Relaxed structures from a DFT study of the Ga vacancy at the threading screw (c-type) dislocation in GaN (P63mc)

They can include metastable forms and reference structures, such as a clean host or a free molecule. Learned potentials proposed many of the starting structures, and made any amorphous part.

The defect in the dipole's cell (Ga335N336, net moment 1 μB), relaxed in r2SCAN:
671
Lattice="17.5781 -19.2567 2.5678 20.6375 19.2567 -2.5087 0 0 10.3674" pbc="T T T"
N 15.381 13.295 -1.369
N 16.969 10.533 -1.33
N 23.318 10.55 -1.309
N 24.892 13.326 -1.295
N 20.142 10.547 -1.241
N 18.542 13.312 -1.176
N 21.718 13.319 -1.156
N 23.284 16.092 -0.986
Ga 13.757 8.697 -0.91
Ga 26.53 8.721 -0.907
N 20.107 16.083 -0.933
Ga 15.35 11.451 -0.786
Ga 15.356 5.948 -0.659
Ga 24.966 5.947 -0.705
Ga 16.951 8.701 -0.68
Ga 23.347 8.71 -0.679
Ga 24.927 11.472 -0.74
Ga 20.148 8.71 -0.602
Ga 18.539 11.458 -0.611
Ga 21.735 11.463 -0.598
Ga 16.932 14.209 -0.553
Ga 18.559 5.959 -0.515
Ga 21.762 5.962 -0.527
Ga 23.317 14.22 -0.508
Ga 23.39 3.216 -0.369
Ga 20.123 14.211 -0.45
Ga 16.972 3.211 -0.333
Ga 20.177 3.217 -0.292
N 4.244 3.237 -0.247
Ga 18.509 16.956 -0.219
Ga 21.695 16.964 -0.216
Ga 12.203 0.463 0.016
Ga 15.398 0.468 -0.014
Ga 18.597 0.469 -0.006
Ga 21.807 0.478 -0.009
N 32.823 3.245 0.009
N 7.494 3.227 0.061
N 9.263 0.387 0.233
Ga 2.625 2.285 0.237
Ga 23.417 -2.263 0.375
Ga 5.825 2.284 0.355
Ga 34.444 2.266 0.398
N 28.276 -3.199 0.546
Ga 13.83 -2.281 0.476
N 9.056 5.947 0.505
N 31.246 5.994 0.453
Ga 26.641 -2.199 0.59
Ga 31.263 2.255 0.645
N 29.629 3.284 0.592
N 10.625 8.702 0.703
N 29.658 8.738 0.717
Ga 24.999 -5.014 0.779
N 8.947 -3.143 0.771
N 10.743 3.212 0.808
Ga 32.876 5.031 0.838
N 7.427 -5.924 0.911
Ga 12.244 -5.019 0.901
Ga 10.634 -2.242 0.932
Ga 9.053 2.384 0.872
Ga 7.396 5.029 0.875
N 28.075 5.974 0.897
N 12.229 5.943 0.974
N 13.799 8.699 1.047
N 26.489 8.731 1.049
Ga 10.651 -7.766 1.13
Ga 26.572 -7.788 1.091
Ga 28.157 -5.017 1.219
N 31.419 -3.194 1.172
N 28.811 0.441 1.19
Ga 8.99 7.775 1.155
N 15.389 11.451 1.169
N 24.899 11.495 1.216
N 5.808 -3.163 1.314
N 26.563 3.123 1.282
Ga 29.731 5.05 1.288
N 15.383 5.921 1.298
N 24.935 5.929 1.251
N 16.971 8.69 1.275
N 23.328 8.708 1.276
N 18.554 11.466 1.343
Ga 9.06 -4.983 1.355
N 13.81 3.137 1.436
Ga 10.588 5.023 1.392
N 18.567 5.931 1.44
N 21.754 5.935 1.428
N 20.15 8.702 1.353
N 21.729 11.475 1.357
N 16.967 14.231 1.403
N 23.303 14.252 1.447
Ga 7.477 -7.771 1.486
Ga 29.745 -7.794 1.46
N 34.516 -3.171 1.549
Ga 29.787 -2.256 1.49
Ga 12.17 7.785 1.542
Ga 28.119 7.804 1.522
N 20.131 14.236 1.505
N 16.987 3.165 1.624
N 23.374 3.161 1.588
Ga 31.334 -5.042 1.708
N 7.16 -0.369 1.663
Ga 28.223 2.227 1.673
N 20.176 3.174 1.665
Ga 13.759 10.538 1.66
Ga 26.523 10.563 1.703
N 18.529 16.995 1.736
N 21.7 17.001 1.74
Ga 5.872 -5.031 1.78
N 4.157 -0.39 1.809
Ga 26.569 5.016 1.765
Ga 15.354 7.783 1.842
Ga 24.947 7.79 1.825
Ga 7.391 -2.252 1.886
N 1.012 -0.41 1.863
N 32.883 -0.389 1.914
N 36.056 -0.412 1.941
N 29.657 -0.313 1.896
N 15.421 0.396 1.942
N 18.597 0.418 1.95
N 21.775 0.423 1.948
N 24.983 0.378 1.904
Ga 13.76 5.028 1.867
Ga 16.95 10.532 1.901
Ga 23.338 10.551 1.919
Ga 15.357 13.27 1.863
Ga 24.924 13.317 1.933
N 12.255 0.292 1.971
Ga 18.553 7.791 1.994
Ga 21.751 7.796 1.989
Ga 20.142 10.545 1.988
Ga 12.236 2.221 2.051
Ga 16.962 5.042 2.092
Ga 20.162 5.049 2.149
Ga 23.365 5.044 2.057
Ga 18.534 13.291 2.054
Ga 21.728 13.3 2.072
Ga 4.241 -2.28 2.189
Ga 32.904 -2.304 2.189
N 2.614 2.35 2.194
Ga 24.989 2.293 2.232
Ga 23.311 16.057 2.241
N 15.391 -16.031 2.316
N 18.603 -16.027 2.257
N 17.022 -2.335 2.272
N 20.213 -2.329 2.254
N 23.414 -2.335 2.338
Ga 8.803 0.344 2.309
Ga 15.391 2.289 2.312
N 5.803 2.379 2.305
Ga 20.113 16.043 2.295
N 13.84 -2.359 2.428
Ga 18.579 2.301 2.386
Ga 21.774 2.309 2.376
N 34.433 2.334 2.362
N 17.001 -13.291 2.503
N 20.211 -13.289 2.513
N 18.617 -5.072 2.48
N 21.815 -5.071 2.532
N 13.797 -13.28 2.648
N 18.61 -10.551 2.605
N 17.014 -7.812 2.626
N 20.215 -7.811 2.616
N 15.422 -5.077 2.578
N 26.638 -2.371 2.588
Ga 2.591 0.46 2.595
Ga 5.711 0.473 2.586
N 31.221 2.382 2.643
N 23.426 -13.293 2.694
N 21.816 -10.552 2.685
N 15.407 -10.548 2.678
N 25.012 -5.082 2.736
Ga 13.849 -0.457 2.747
Ga 17.01 -0.452 2.692
Ga 20.179 -0.448 2.69
Ga 23.321 -0.445 2.709
Ga 34.48 0.434 2.718
Ga 37.643 0.45 2.68
Ga 17.005 -16.977 2.812
N 13.816 -7.81 2.787
N 23.415 -7.812 2.758
Ga 31.429 0.523 2.763
N 8.966 2.271 2.828
N 7.424 5.059 2.829
N 32.843 5.071 2.797
N 25.02 -10.555 2.921
N 12.207 -10.525 2.898
N 12.233 -5.087 2.853
N 10.679 -2.419 2.893
Ga 26.227 -0.602 2.924
N 26.607 -7.802 3.048
Ga 18.617 -3.203 2.972
Ga 21.797 -3.201 3.011
Ga 4.199 3.21 2.979
Ga 15.414 -14.228 3.125
Ga 18.604 -14.225 3.062
Ga 21.792 -14.224 3.15
N 10.61 -7.766 3.088
Ga 15.446 -3.208 3.061
Ga 10.717 -0.533 3.103
N 9.036 7.766 3.113
Ga 17.015 -11.474 3.235
Ga 20.201 -11.471 3.241
Ga 17.028 -5.961 3.199
Ga 20.208 -5.957 3.18
N 28.202 -5.059 3.176
Ga 24.975 -3.227 3.187
Ga 32.862 3.196 3.23
Ga 15.431 -8.718 3.336
Ga 18.614 -8.716 3.254
Ga 21.797 -8.715 3.324
Ga 23.387 -5.96 3.313
N 9.007 -4.989 3.317
Ga 7.377 3.178 3.273
N 29.638 5.01 3.251
Ga 13.83 -11.465 3.379
Ga 23.386 -11.472 3.405
N 7.431 -7.752 3.444
N 29.788 -7.797 3.419
Ga 13.854 -5.97 3.377
Ga 12.302 -3.238 3.358
N 10.632 4.972 3.354
Ga 24.979 -8.717 3.545
N 29.922 -2.447 3.457
N 12.21 7.755 3.5
N 28.072 7.786 3.479
Ga 12.241 -8.697 3.56
Ga 26.565 -5.961 3.628
N 13.79 10.536 3.616
Ga 10.657 -11.452 3.665
Ga 10.653 -5.93 3.718
N 31.403 -5.065 3.666
N 5.839 -4.98 3.738
Ga 28.212 -3.232 3.739
N 27.974 2.138 3.667
N 26.482 5 3.725
Ga 8.983 5.924 3.729
Ga 31.288 5.94 3.682
N 26.488 10.56 3.659
N 7.423 -2.171 3.845
Ga 29.642 3.16 3.819
N 13.803 4.988 3.825
N 15.382 7.767 3.798
N 24.907 7.783 3.782
N 15.358 13.326 3.815
Ga 9.063 -8.691 3.888
Ga 28.156 -8.717 3.881
N 18.557 7.782 3.948
N 21.732 7.789 3.943
Ga 10.577 8.7 3.93
Ga 29.703 8.717 3.944
N 16.96 10.545 3.855
N 20.136 10.554 3.943
N 23.314 10.555 3.874
N 24.89 13.327 3.889
Ga 9.075 -3.164 3.976
N 12.247 2.179 3.996
Ga 10.569 3.138 4
N 16.976 5.013 4.047
N 23.32 5.027 4.011
N 18.529 13.324 4.01
N 21.712 13.324 4.028
Ga 29.749 -5.969 4.061
Ga 7.474 -5.929 4.138
N 32.961 -2.262 4.146
N 4.245 -2.234 4.146
N 20.151 5.025 4.103
Ga 28.116 5.956 4.122
Ga 29.745 -0.723 4.183
N 24.884 2.25 4.189
Ga 12.16 5.933 4.201
N 23.278 16.094 4.198
N 15.391 2.249 4.266
N 18.569 2.265 4.341
N 21.739 2.269 4.33
Ga 13.755 8.704 4.274
Ga 26.527 8.721 4.277
N 20.093 16.09 4.252
Ga 31.355 -3.28 4.446
Ga 15.34 11.471 4.398
Ga 24.925 11.473 4.444
Ga 5.888 -3.175 4.538
N 2.631 0.499 4.549
N 5.841 0.533 4.519
Ga 26.539 3.204 4.493
Ga 15.352 5.952 4.524
Ga 24.945 5.964 4.478
Ga 16.945 8.71 4.503
Ga 23.341 8.717 4.504
N 16.98 -0.49 4.647
N 20.156 -0.486 4.644
N 37.651 0.487 4.637
Ga 20.142 8.717 4.582
Ga 18.532 11.467 4.573
Ga 21.731 11.468 4.586
Ga 16.916 14.226 4.635
N 13.779 -0.506 4.704
N 23.302 -0.487 4.661
N 31.272 0.395 4.713
N 34.461 0.474 4.678
Ga 13.75 3.201 4.657
Ga 18.551 5.965 4.668
Ga 21.748 5.973 4.656
Ga 20.115 14.217 4.735
Ga 23.313 14.221 4.676
N 16.998 -16.92 4.769
Ga 34.502 -3.224 4.776
N 26.341 -0.511 4.78
Ga 23.343 3.236 4.809
N 18.599 -3.229 4.927
Ga 7.501 -0.403 4.902
Ga 27.975 0.475 4.856
N 4.244 3.237 4.937
Ga 16.962 3.214 4.85
Ga 20.155 3.225 4.893
N 18.602 -14.178 5.017
N 15.394 -3.231 5.018
N 21.8 -3.229 4.966
Ga 4.247 -0.45 5.043
Ga 18.488 16.964 4.968
Ga 21.686 16.966 4.969
N 15.401 -14.184 5.081
N 21.801 -14.169 5.104
N 20.211 -5.968 5.134
N 24.998 -3.24 5.14
Ga 1.04 -0.462 5.093
N 10.464 -0.404 5.085
N 17.005 -11.445 5.189
N 20.208 -11.442 5.194
N 18.61 -8.706 5.208
N 17.006 -5.968 5.153
Ga 32.87 -0.509 5.163
Ga 36.063 -0.475 5.176
Ga 12.198 0.463 5.201
Ga 15.387 0.469 5.17
Ga 18.568 0.471 5.181
Ga 21.728 0.481 5.188
Ga 24.829 0.532 5.206
N 7.494 3.227 5.245
N 32.795 3.199 5.19
N 13.803 -11.445 5.335
N 15.405 -8.706 5.29
N 21.815 -8.71 5.278
N 13.796 -5.961 5.334
N 23.416 -5.973 5.269
N 12.167 -3.203 5.322
N 23.414 -11.451 5.36
N 9.261 0.387 5.417
Ga 2.626 2.286 5.421
Ga 15.407 -16.063 5.54
Ga 18.595 -16.053 5.485
N 12.199 -8.7 5.517
N 25.02 -8.718 5.502
Ga 17.007 -2.284 5.501
Ga 20.191 -2.282 5.484
Ga 5.825 2.285 5.54
N 10.607 -11.464 5.622
N 26.622 -5.953 5.585
Ga 23.372 -2.274 5.564
Ga 34.448 2.259 5.585
N 31.234 5.966 5.637
Ga 17.008 -13.306 5.732
Ga 20.192 -13.3 5.742
N 10.589 -5.932 5.678
Ga 18.61 -5.038 5.711
N 28.254 -3.145 5.69
Ga 13.825 -2.282 5.66
N 9.056 5.948 5.689
Ga 18.606 -10.548 5.835
N 9.019 -8.699 5.845
N 28.202 -8.725 5.839
Ga 20.204 -7.793 5.846
Ga 15.426 -5.038 5.809
Ga 21.795 -5.037 5.762
Ga 26.542 -2.295 5.833
N 29.573 3.19 5.772
Ga 13.827 -13.305 5.875
Ga 23.378 -13.305 5.92
Ga 15.422 -10.549 5.909
Ga 21.793 -10.549 5.915
Ga 17.018 -7.794 5.856
Ga 31.255 2.218 5.877
N 10.624 8.706 5.887
N 29.658 8.731 5.9
Ga 13.832 -7.79 6.018
Ga 23.39 -7.795 5.989
N 29.785 -5.943 6.015
Ga 24.972 -5.034 5.979
N 8.945 -3.144 5.955
N 10.742 3.213 5.992
Ga 32.868 5.009 6.026
Ga 24.982 -10.556 6.149
Ga 12.238 -10.545 6.126
N 7.426 -5.925 6.096
Ga 12.242 -5.021 6.085
Ga 10.631 -2.243 6.117
Ga 9.052 2.384 6.056
Ga 7.396 5.03 6.059
N 28.067 5.962 6.075
N 12.228 5.945 6.158
N 13.797 8.703 6.23
N 26.49 8.729 6.233
Ga 10.649 -7.769 6.314
Ga 26.572 -7.782 6.276
Ga 8.99 7.778 6.338
Ga 28.154 -4.975 6.398
N 31.312 -3.106 6.384
Ga 29.718 5.018 6.449
N 24.915 5.95 6.436
N 15.388 11.459 6.352
N 24.899 11.495 6.4
Ga 9.059 -4.984 6.539
N 5.805 -3.163 6.498
N 26.492 3.179 6.46
N 15.381 5.923 6.482
N 16.969 8.694 6.458
N 20.145 8.707 6.536
N 23.322 8.717 6.46
N 18.551 11.473 6.527
N 21.726 11.48 6.54
Ga 29.74 -7.78 6.647
N 13.808 3.138 6.619
Ga 10.588 5.023 6.576
N 18.563 5.934 6.624
N 21.743 5.944 6.612
N 16.962 14.247 6.589
N 23.302 14.252 6.631
Ga 7.476 -7.772 6.67
N 34.481 -3.15 6.734
Ga 12.169 7.788 6.725
Ga 28.12 7.797 6.704
N 20.129 14.241 6.688
N 7.157 -0.369 6.847
N 28.066 0.417 6.823
N 16.983 3.166 6.808
N 20.167 3.177 6.85
N 23.345 3.18 6.769
Ga 13.758 10.544 6.842
Ga 31.305 -4.997 6.899
Ga 29.695 -2.117 6.936
Ga 26.524 10.563 6.886
N 18.524 17.001 6.921
N 21.698 17.002 6.923
Ga 5.87 -5.031 6.964
N 0.999 -0.407 7.049
N 4.152 -0.39 6.994
Ga 28.133 2.336 6.958
Ga 26.543 5.05 6.958
Ga 15.353 7.786 7.026
Ga 24.94 7.803 7.013
Ga 15.351 13.282 7.043
Ga 7.389 -2.252 7.071
N 36.018 -0.402 7.134
N 32.762 -0.339 7.131
N 15.418 0.396 7.127
N 18.592 0.418 7.137
N 21.769 0.422 7.145
N 24.922 0.427 7.141
Ga 13.759 5.029 7.051
Ga 16.947 10.536 7.083
Ga 23.335 10.556 7.103
Ga 24.923 13.317 7.116
N 12.253 0.292 7.156
Ga 12.235 2.221 7.235
Ga 23.352 5.057 7.244
Ga 18.55 7.793 7.178
Ga 21.746 7.802 7.174
Ga 20.139 10.549 7.172
Ga 18.529 13.299 7.236
Ga 16.96 5.043 7.276
Ga 20.158 5.05 7.334
Ga 21.726 13.303 7.256
N 18.603 -16.027 7.441
Ga 4.237 -2.28 7.373
N 20.206 -2.328 7.439
Ga 32.862 -2.261 7.386
N 2.614 2.349 7.377
Ga 24.954 2.329 7.44
Ga 23.309 16.058 7.424
N 15.387 -16.034 7.497
N 17.018 -2.336 7.456
N 23.4 -2.325 7.521
N 29.226 -0.197 7.52
Ga 8.802 0.343 7.493
Ga 15.389 2.289 7.496
N 34.438 2.343 7.54
N 5.803 2.379 7.489
Ga 20.107 16.048 7.478
N 13.838 -2.36 7.612
Ga 18.576 2.301 7.571
Ga 21.767 2.308 7.562
N 16.998 -13.293 7.687
N 20.21 -13.288 7.697
N 18.614 -5.073 7.665
N 21.81 -5.067 7.717
N 13.787 -13.296 7.832
N 18.608 -10.552 7.789
N 17.011 -7.814 7.81
N 20.213 -7.81 7.8
N 15.42 -5.079 7.762
N 26.602 -2.332 7.776
Ga 2.584 0.46 7.779
Ga 5.708 0.472 7.77
N 31.235 2.389 7.83
N 23.426 -13.292 7.878
N 15.403 -10.554 7.863
N 21.816 -10.55 7.87
N 23.414 -7.805 7.943
N 25.004 -5.053 7.934
Ga 13.848 -0.457 7.932
Ga 17.009 -0.452 7.877
Ga 20.183 -0.447 7.878
Ga 23.356 -0.437 7.914
Ga 26.53 -0.419 7.883
Ga 34.405 0.445 7.91
Ga 37.621 0.451 7.866
Ga 17.006 -16.977 7.996
N 13.813 -7.814 7.971
N 12.232 -5.089 8.037
N 8.966 2.27 8.012
N 7.425 5.059 8.013
N 32.85 5.073 7.979
N 25.019 -10.553 8.105
N 12.202 -10.536 8.081
N 10.678 -2.42 8.077
Ga 31.148 0.481 8.08
Ga 18.604 -14.225 8.246
N 26.604 -7.796 8.231
Ga 15.444 -3.209 8.245
Ga 18.615 -3.203 8.156
Ga 21.799 -3.195 8.193
Ga 4.198 3.209 8.163
Ga 15.413 -14.232 8.311
Ga 21.792 -14.223 8.334
N 10.609 -7.77 8.271
Ga 10.716 -0.534 8.287
N 9.036 7.765 8.296
Ga 17.014 -11.475 8.419
Ga 20.201 -11.47 8.425
Ga 18.613 -8.716 8.438
Ga 17.027 -5.963 8.383
Ga 20.207 -5.956 8.364
N 28.194 -5.043 8.355
Ga 24.993 -3.171 8.377
Ga 32.872 3.187 8.415
N 29.662 5.063 8.404
Ga 15.429 -8.722 8.52
Ga 21.797 -8.712 8.508
Ga 23.389 -5.949 8.498
N 9.007 -4.99 8.5
Ga 12.301 -3.239 8.542
Ga 7.377 3.177 8.456
N 10.633 4.97 8.538
Ga 13.826 -11.474 8.563
Ga 23.387 -11.471 8.589
N 7.432 -7.754 8.628
N 29.786 -7.787 8.603
Ga 13.853 -5.973 8.56
Ga 12.239 -8.704 8.743
Ga 24.979 -8.714 8.728
N 12.211 7.751 8.684
N 28.076 7.792 8.661
Ga 10.653 -11.466 8.847
Ga 26.564 -5.948 8.8
N 31.402 -5.048 8.843
N 29.87 -2.341 8.805
N 13.796 10.526 8.798
N 26.489 10.56 8.843
Ga 10.653 -5.932 8.902
N 5.839 -4.98 8.922
Ga 28.233 -3.208 8.944
N 28.144 2.201 8.894
N 26.513 4.986 8.918
Ga 8.983 5.922 8.913
Ga 31.307 5.965 8.862
N 7.423 -2.172 9.029
Ga 29.737 3.247 9.006
N 13.806 4.986 9.009
N 15.385 7.762 8.982
N 24.914 7.775 8.969
Ga 9.063 -8.695 9.071
Ga 28.155 -8.711 9.064
N 18.563 7.775 9.132
N 21.739 7.782 9.128
Ga 10.578 8.696 9.113
Ga 29.707 8.722 9.128
Ga 29.748 -5.952 9.237
Ga 9.075 -3.165 9.159
N 12.251 2.178 9.181
Ga 10.572 3.137 9.184
N 16.982 5.01 9.231
N 23.337 5.015 9.198
Ga 7.474 -5.93 9.322
N 4.244 -2.234 9.329
N 32.954 -2.219 9.33
N 20.161 5.02 9.288
Ga 28.133 5.964 9.307
N 24.959 2.26 9.387
Ga 12.162 5.93 9.384
N 15.398 2.248 9.45
N 18.585 2.264 9.526
N 21.774 2.269 9.516
Ga 31.33 -3.23 9.591
Ga 28.662 0.299 9.573
Ga 5.888 -3.176 9.722
N 2.627 0.498 9.732
N 5.84 0.532 9.703
Ga 26.634 3.169 9.689
N 16.998 -0.487 9.832
N 20.205 -0.479 9.833
N 26.74 -0.43 9.847
N 37.64 0.489 9.82
Ga 13.755 3.199 9.842
N 13.787 -0.505 9.888
N 23.431 -0.468 9.867
N 34.427 0.487 9.862
N 16.997 -16.919 9.952
Ga 34.485 -3.201 9.958
N 31.156 0.533 9.993
N 18.614 -3.223 10.112
Ga 7.501 -0.403 10.085
N 18.603 -14.178 10.201
N 15.401 -3.228 10.201
N 21.83 -3.216 10.151
Ga 4.245 -0.45 10.225
N 15.404 -14.183 10.265
N 21.801 -14.169 10.287
N 17.011 -5.965 10.337
N 20.221 -5.962 10.318
N 25.066 -3.193 10.342
Ga 1.033 -0.46 10.274
Ga 36.036 -0.466 10.347
N 10.467 -0.404 10.269
Ga 32.761 -0.448 10.305
Ga 25.092 0.475 10.286
N 17.008 -11.444 10.372
N 20.211 -11.44 10.378
N 18.614 -8.703 10.391
N 23.414 -11.451 10.544
N 13.807 -11.442 10.518
N 15.408 -8.703 10.474
N 21.82 -8.704 10.463
N 13.8 -5.957 10.517
N 23.432 -5.958 10.455
N 12.171 -3.201 10.506
Ga 15.408 -16.063 10.725
Ga 18.594 -16.054 10.669
N 12.203 -8.693 10.699
N 25.021 -8.72 10.685
Ga 17.017 -2.282 10.684
Ga 20.212 -2.278 10.665
N 10.617 -11.446 10.802
N 26.631 -5.964 10.762
Ga 17.01 -13.305 10.916
Ga 20.193 -13.299 10.925
N 10.591 -5.93 10.861
Ga 18.617 -5.034 10.894
Ga 21.808 -5.028 10.944
Ga 18.608 -10.546 11.019
N 9.021 -8.695 11.027
N 28.203 -8.731 11.022
Ga 17.021 -7.791 11.04
Ga 20.208 -7.789 11.029
Ga 15.43 -5.035 10.992
Ga 13.832 -13.303 11.058
Ga 23.378 -13.305 11.104
Ga 15.425 -10.547 11.092
Ga 21.795 -10.545 11.098
Ga 13.836 -7.786 11.201
Ga 23.396 -7.787 11.17
N 29.797 -5.961 11.198
Ga 24.982 -10.557 11.332
Ga 12.245 -10.535 11.309
